Relaxed point defects in HfAs2 (Pnma)

Each is one defect in a periodic cell, named by the atoms that it adds and removes. Nearby atoms may have rearranged, and its site needn't be the most stable one. Unless it was free, the lattice is the bulk crystal's, which may come from another functional.

One interstitial N atom (As16Hf8N), relaxed in r2SCAN with the lattice free:
25
Lattice="0 7.3721 0 6.8726 -18.4302 0.0565 -0.0748 18.4302 -9.129" pbc="T T T"
As 4.214 8.297 -8.71
As 4.231 11.983 -8.604
As 6.322 -0.936 -7.726
As 6.322 2.785 -7.726
Hf 1.548 11.983 -7.681
Hf 1.585 15.669 -7.659
Hf 5.018 0.925 -6.064
Hf 4.999 4.611 -5.997
As 2.851 6.432 -5.937
As 2.851 10.161 -5.937
As 0.782 8.297 -4.997
As 0.809 11.983 -5.003
As 6.068 -4.587 -4.167
As 6.068 -0.935 -4.167
As 3.716 0.925 -3.619
As 4.04 -2.761 -3.163
Hf 1.844 2.801 -3.137
Hf 1.844 6.42 -3.137
N 4.936 -6.447 -2.247
Hf 5.425 -8.23 -1.394
Hf 5.425 -4.665 -1.394
As 0.661 8.297 -1.415
As 0.77 4.611 -1.306
As 2.703 -4.621 -0.396
As 2.703 -0.902 -0.396
